Relaxed surfaces of BaHfSi3O9 (P-6c2)

Miller indices refer to the conventional cell with roughly a = 6.8 Å, c = 10.0 Å. A slab's termination, or an adsorbate's site, needn't be the most stable one. Unless it was free, the lattice is the bulk crystal's, which may come from another functional.

A (11-20) slab (6 Ba, 6 Hf, 54 O and 18 Si atoms), relaxed in r2SCAN:
84
Lattice="10.0215 0 0 0 11.73 0 0 0 25.9394" pbc="T T F"
O 2.505 5.718 7.998
O 1.136 8.047 7.96
O 3.875 8.047 7.96
Si 2.505 7.382 8.368
Si 2.505 1.879 8.502
O 1.191 0.925 8.572
O 3.82 0.925 8.572
O 1.357 3.266 8.594
O 3.654 3.266 8.594
O 7.516 2.794 8.825
Si 2.505 4.44 8.909
O 7.516 8.284 9.202
Ba 5.151 9.34 9.484
Ba 9.882 9.34 9.484
Hf 5.232 2.023 9.69
Hf 9.8 2.023 9.69
O 7.516 5.616 9.841
Si 7.516 4.002 9.944
O 2.505 7.326 10.078
O 6.21 0.452 10.372
O 8.823 0.452 10.372
Si 7.516 7.212 10.394
O 2.505 4.726 10.492
O 6.089 3.587 10.684
O 8.944 3.587 10.684
O 1.163 1.963 11.19
O 3.848 1.963 11.19
Si 2.505 6.214 11.239
Si 7.516 0.272 11.322
O 6.169 7.497 11.283
O 8.863 7.497 11.283
O 2.505 11.37 11.438
Si 2.505 1.228 11.764
O 7.516 10.538 12.001
O 1.153 9.186 12.07
O 3.857 9.186 12.07
O 1.187 6.2 12.158
O 3.824 6.2 12.158
Si 2.505 9.992 12.368
O 7.516 1.395 12.533
Ba 0 4.031 12.97
Ba 5.011 4.031 12.97
Hf 0 7.703 12.97
Hf 5.011 7.703 12.97
O 2.505 1.395 13.406
Si 7.516 9.992 13.571
O 6.198 6.2 13.782
O 8.835 6.2 13.782
O 6.164 9.186 13.869
O 8.868 9.186 13.869
O 2.505 10.538 13.938
Si 7.516 1.228 14.175
O 7.516 11.37 14.502
Si 2.505 0.272 14.617
O 6.173 1.963 14.75
O 8.859 1.963 14.75
Si 7.516 6.214 14.7
O 1.158 7.497 14.657
O 3.852 7.497 14.657
O 1.078 3.587 15.255
O 3.933 3.587 15.255
O 7.516 4.726 15.447
Si 2.505 7.212 15.546
O 1.199 0.452 15.567
O 3.812 0.452 15.567
O 7.516 7.326 15.861
Si 2.505 4.002 15.995
O 2.505 5.616 16.099
Hf 0.221 2.023 16.249
Hf 4.789 2.023 16.249
Ba 0.14 9.34 16.456
Ba 4.871 9.34 16.456
O 2.505 8.284 16.737
Si 7.516 4.44 17.03
O 2.505 2.794 17.115
O 6.367 3.266 17.345
O 8.665 3.266 17.345
O 6.202 0.925 17.368
O 8.831 0.925 17.368
Si 7.516 1.879 17.437
Si 7.516 7.382 17.572
O 7.516 5.718 17.942
O 6.147 8.047 17.979
O 8.885 8.047 17.979

A (11-20) slab with H2O added as an adsorbate (6 Ba, 2 H, 6 Hf, 55 O and 18 Si atoms), relaxed in r2SCAN with the first 53 atoms held:
87
Lattice="10.0215 0 0 0 11.73 0 0 0 25.9394" pbc="T T F"
O 2.505 5.718 6.748
O 1.136 8.047 6.71
O 3.875 8.047 6.71
Si 2.505 7.382 7.118
O 1.191 0.925 7.322
O 3.82 0.925 7.322
Si 2.505 1.879 7.252
O 1.357 3.266 7.344
O 3.654 3.266 7.344
O 7.516 2.794 7.575
Si 2.505 4.44 7.659
O 7.516 8.284 7.952
Ba 5.151 9.34 8.234
Ba 9.882 9.34 8.234
Hf 5.232 2.023 8.44
Hf 9.8 2.023 8.44
O 7.516 5.616 8.591
Si 7.516 4.002 8.694
O 2.505 7.326 8.828
O 6.21 0.452 9.122
O 8.823 0.452 9.122
Si 7.516 7.212 9.144
O 2.505 4.726 9.242
O 6.089 3.587 9.434
O 8.944 3.587 9.434
O 1.163 1.963 9.94
O 3.848 1.963 9.94
Si 2.505 6.214 9.989
O 6.169 7.497 10.033
O 8.863 7.497 10.033
Si 7.516 0.272 10.072
O 2.505 11.37 10.188
Si 2.505 1.228 10.514
O 1.153 9.186 10.82
O 3.857 9.186 10.82
O 7.516 10.538 10.751
O 1.187 6.2 10.908
O 3.824 6.2 10.908
Si 2.505 9.992 11.118
O 7.516 1.395 11.283
Ba 0 4.031 11.72
Ba 5.011 4.031 11.72
Hf 0 7.703 11.72
Hf 5.011 7.703 11.72
O 2.505 1.395 12.156
Si 7.516 9.992 12.321
O 6.198 6.2 12.532
O 8.835 6.2 12.532
O 6.164 9.186 12.619
O 8.868 9.186 12.619
O 2.505 10.538 12.688
Si 7.516 1.228 12.925
O 7.516 11.37 13.252
O 6.133 2.001 13.341
Si 2.524 0.281 13.385
O 3.844 7.484 13.408
O 1.145 7.552 13.406
Si 7.513 6.2 13.451
O 8.796 1.978 13.551
O 1.229 3.469 13.772
O 7.434 4.707 14.19
O 3.853 0.435 14.331
Si 2.482 7.231 14.29
O 1.252 0.483 14.366
O 3.833 3.432 14.543
O 7.499 7.306 14.618
O 2.413 5.639 14.814
Hf 5.049 1.907 14.942
Si 2.322 4.026 14.867
Hf 0.261 2.088 15.056
Ba 4.893 9.291 15.185
Ba 0.141 9.386 15.196
O 2.509 8.297 15.489
Si 7.447 4.394 15.769
O 6.452 0.849 15.997
O 1.687 3.151 16.108
O 8.647 3.277 16.051
O 6.34 3.23 16.195
O 9.052 0.955 16.327
Si 7.534 7.352 16.325
Si 7.683 1.841 16.415
O 7.492 5.68 16.686
O 8.919 7.998 16.715
O 6.184 8.043 16.764
O 7.571 2.039 18.244
H 7.18 2.881 18.525
H 8.441 1.924 18.655

A (11-20) slab (6 Ba, 6 Hf, 54 O and 18 Si atoms), relaxed in r2SCAN with the first 53 atoms held:
84
Lattice="10.0215 0 0 0 11.73 0 0 0 25.9394" pbc="T T F"
O 2.505 5.718 6.748
O 1.136 8.047 6.71
O 3.875 8.047 6.71
Si 2.505 7.382 7.118
O 1.191 0.925 7.322
O 3.82 0.925 7.322
Si 2.505 1.879 7.252
O 1.357 3.266 7.344
O 3.654 3.266 7.344
O 7.516 2.794 7.575
Si 2.505 4.44 7.659
O 7.516 8.284 7.952
Ba 5.151 9.34 8.234
Ba 9.882 9.34 8.234
Hf 5.232 2.023 8.44
Hf 9.8 2.023 8.44
O 7.516 5.616 8.591
Si 7.516 4.002 8.694
O 2.505 7.326 8.828
O 6.21 0.452 9.122
O 8.823 0.452 9.122
Si 7.516 7.212 9.144
O 2.505 4.726 9.242
O 6.089 3.587 9.434
O 8.944 3.587 9.434
O 1.163 1.963 9.94
O 3.848 1.963 9.94
Si 2.505 6.214 9.989
O 6.169 7.497 10.033
O 8.863 7.497 10.033
Si 7.516 0.272 10.072
O 2.505 11.37 10.188
Si 2.505 1.228 10.514
O 1.153 9.186 10.82
O 3.857 9.186 10.82
O 7.516 10.538 10.751
O 1.187 6.2 10.908
O 3.824 6.2 10.908
Si 2.505 9.992 11.118
O 7.516 1.395 11.283
Ba 0 4.031 11.72
Ba 5.011 4.031 11.72
Hf 0 7.703 11.72
Hf 5.011 7.703 11.72
O 2.505 1.395 12.156
Si 7.516 9.992 12.321
O 6.198 6.2 12.532
O 8.835 6.2 12.532
O 6.164 9.186 12.619
O 8.868 9.186 12.619
O 2.505 10.538 12.688
Si 7.516 1.228 12.925
O 7.516 11.37 13.252
O 6.109 1.988 13.308
Si 2.52 0.278 13.379
O 3.848 7.5 13.403
O 1.149 7.553 13.403
Si 7.513 6.207 13.453
O 8.744 1.979 13.646
O 1.246 3.488 13.788
O 7.452 4.716 14.198
O 3.848 0.435 14.328
Si 2.489 7.251 14.285
O 1.254 0.495 14.363
O 3.884 3.464 14.487
O 7.494 7.315 14.614
Si 2.378 4.05 14.85
O 2.442 5.655 14.806
Hf 5.039 1.898 14.914
Hf 0.348 2.119 15.106
Ba 4.903 9.296 15.204
Ba 0.15 9.4 15.223
O 2.514 8.314 15.482
Si 7.527 4.419 15.782
O 6.498 0.821 15.889
O 8.745 3.317 16.028
O 1.805 3.141 16.097
O 6.467 3.163 16.147
Si 7.726 1.861 16.156
O 9.065 0.983 16.329
Si 7.538 7.366 16.325
O 7.508 5.698 16.691
O 8.927 8.009 16.698
O 6.188 8.052 16.76
